Relaxed crystal structures

LiCaAl3N4 (I41/a), relaxed in r2SCAN:
{"group": "I4_1/a", "origin": 2, "cell": {"a": 11.144, "c": 12.831}, "sites": [["Li", "16f", 0.0154, 0.1042, 0.3158], ["Ca", "16f", 0.2327, 0.4941, 0.8157], ["Al", "16f", 0.0209, 0.0899, 0.0592], ["Al", "16f", 0.0223, 0.0854, 0.5662], ["Al", "16f", 0.0334, 0.0796, 0.8086], ["N", "16f", 0.0603, 0.4202, 0.9314], ["N", "16f", 0.0654, 0.4072, 0.6908], ["N", "16f", 0.0789, 0.4134, 0.1779], ["N", "16f", 0.0841, 0.4255, 0.4506]]}
